Relaxed structures: Y2C3N6

A uniaxial stress strained Y2C3N6 along [010]. Positive strain is tensile. The atoms and the rest of the lattice relaxed, so that the only stress is the imposed one.

Y2C3N6 (C2/m), -1% uniaxial strain along [010], relaxed in HSE06 (VASP):
{"group": "C2/m", "cell": {"a": 14.333, "b": 3.748, "c": 5.211, "beta": 96.03}, "sites": [["C", "2a", 0, 0, 0], ["C", "4i", 0.1717, 0.5, 0.0941], ["N", "4i", 0.0115, 0, 0.2356], ["N", "4i", 0.1565, 0.5, 0.8622], ["N", "4i", 0.1902, 0.5, 0.3317], ["Y", "4i", 0.1339, 0, 0.5694]]}

Y2C3N6 (C2/m), -1% uniaxial strain along [010], relaxed in PBEsol (VASP):
{"group": "C2/m", "cell": {"a": 14.168, "b": 3.706, "c": 5.22, "beta": 95.53}, "sites": [["C", "2a", 0, 0, 0], ["C", "4i", 0.1718, 0.5, 0.0955], ["N", "4i", 0.0128, 0, 0.2365], ["N", "4i", 0.1561, 0.5, 0.8625], ["N", "4i", 0.1908, 0.5, 0.3339], ["Y", "4i", 0.1338, 0, 0.5703]]}

Y2C3N6 (C2/m), -1% uniaxial strain along [010], relaxed in r2SCAN (VASP):
{"group": "C2/m", "cell": {"a": 14.34, "b": 3.737, "c": 5.231, "beta": 95.93}, "sites": [["C", "2a", 0, 0, 0], ["C", "4i", 0.1718, 0.5, 0.0947], ["N", "4i", 0.0119, 0, 0.2354], ["N", "4i", 0.1566, 0.5, 0.8628], ["N", "4i", 0.1903, 0.5, 0.3319], ["Y", "4i", 0.1338, 0, 0.5702]]}

Y2C3N6 (C2/m), +1% uniaxial strain along [010], relaxed in HSE06 (VASP):
{"group": "C2/m", "cell": {"a": 14.236, "b": 3.824, "c": 5.2, "beta": 96.0}, "sites": [["C", "2a", 0, 0, 0], ["C", "4i", 0.1714, 0.5, 0.0933], ["N", "4i", 0.0116, 0, 0.2359], ["N", "4i", 0.1562, 0.5, 0.8608], ["N", "4i", 0.1898, 0.5, 0.3317], ["Y", "4i", 0.1346, 0, 0.5697]]}

Y2C3N6 (C2/m), +1% uniaxial strain along [010], relaxed in PBEsol (VASP):
{"group": "C2/m", "cell": {"a": 14.074, "b": 3.781, "c": 5.207, "beta": 95.47}, "sites": [["C", "2a", 0, 0, 0], ["C", "4i", 0.1714, 0.5, 0.0948], ["N", "4i", 0.013, 0, 0.237], ["N", "4i", 0.1559, 0.5, 0.8611], ["N", "4i", 0.1902, 0.5, 0.334], ["Y", "4i", 0.1345, 0, 0.5707]]}

Y2C3N6 (C2/m), +1% uniaxial strain along [010], relaxed in r2SCAN (VASP):
{"group": "C2/m", "cell": {"a": 14.244, "b": 3.813, "c": 5.218, "beta": 95.88}, "sites": [["C", "2a", 0, 0, 0], ["C", "4i", 0.1714, 0.5, 0.094], ["N", "4i", 0.012, 0, 0.2358], ["N", "4i", 0.1564, 0.5, 0.8613], ["N", "4i", 0.1898, 0.5, 0.332], ["Y", "4i", 0.1345, 0, 0.5706]]}

Y2C3N6 (C2/m), +2% uniaxial strain along [010], relaxed in HSE06 (VASP):
{"group": "C2/m", "cell": {"a": 14.189, "b": 3.861, "c": 5.195, "beta": 95.98}, "sites": [["C", "2a", 0, 0, 0], ["C", "4i", 0.1712, 0.5, 0.0929], ["N", "4i", 0.0117, 0, 0.2361], ["N", "4i", 0.1561, 0.5, 0.8601], ["N", "4i", 0.1896, 0.5, 0.3317], ["Y", "4i", 0.135, 0, 0.5699]]}

Y2C3N6 (C2/m), +2% uniaxial strain along [010], relaxed in PBEsol (VASP):
{"group": "C2/m", "cell": {"a": 14.029, "b": 3.818, "c": 5.201, "beta": 95.44}, "sites": [["C", "2a", 0, 0, 0], ["C", "4i", 0.1712, 0.5, 0.0944], ["N", "4i", 0.013, 0, 0.2372], ["N", "4i", 0.1558, 0.5, 0.8604], ["N", "4i", 0.1899, 0.5, 0.3341], ["Y", "4i", 0.1349, 0, 0.5708]]}

Y2C3N6 (C2/m), +2% uniaxial strain along [010], relaxed in r2SCAN (VASP):
{"group": "C2/m", "cell": {"a": 14.195, "b": 3.85, "c": 5.213, "beta": 95.86}, "sites": [["C", "2a", 0, 0, 0], ["C", "4i", 0.1713, 0.5, 0.0936], ["N", "4i", 0.0121, 0, 0.236], ["N", "4i", 0.1563, 0.5, 0.8606], ["N", "4i", 0.1896, 0.5, 0.332], ["Y", "4i", 0.1349, 0, 0.5708]]}

Y2C3N6 (C2/m), +2% uniaxial strain along [010], other dimensions held, relaxed in HSE06 (VASP):
{"group": "C2/m", "cell": {"a": 14.285, "b": 3.861, "c": 5.205, "beta": 96.0}, "sites": [["C", "2a", 0, 0, 0], ["C", "4i", 0.1714, 0.5, 0.0927], ["N", "4i", 0.0114, 0, 0.2359], ["N", "4i", 0.1561, 0.5, 0.8603], ["N", "4i", 0.1898, 0.5, 0.3311], ["Y", "4i", 0.1348, 0, 0.5695]]}

Y2C3N6 (C2/m), +2% uniaxial strain along [010], other dimensions held, relaxed in PBEsol (VASP):
{"group": "C2/m", "cell": {"a": 14.121, "b": 3.818, "c": 5.213, "beta": 95.5}, "sites": [["C", "2a", 0, 0, 0], ["C", "4i", 0.1714, 0.5, 0.0942], ["N", "4i", 0.0127, 0, 0.2369], ["N", "4i", 0.1559, 0.5, 0.8605], ["N", "4i", 0.1901, 0.5, 0.3335], ["Y", "4i", 0.1347, 0, 0.5703]]}

Y2C3N6 (C2/m), +2% uniaxial strain along [010], other dimensions held, relaxed in r2SCAN (VASP):
{"group": "C2/m", "cell": {"a": 14.292, "b": 3.85, "c": 5.225, "beta": 95.91}, "sites": [["C", "2a", 0, 0, 0], ["C", "4i", 0.1714, 0.5, 0.0933], ["N", "4i", 0.0118, 0, 0.2358], ["N", "4i", 0.1564, 0.5, 0.8608], ["N", "4i", 0.1897, 0.5, 0.3314], ["Y", "4i", 0.1347, 0, 0.5703]]}
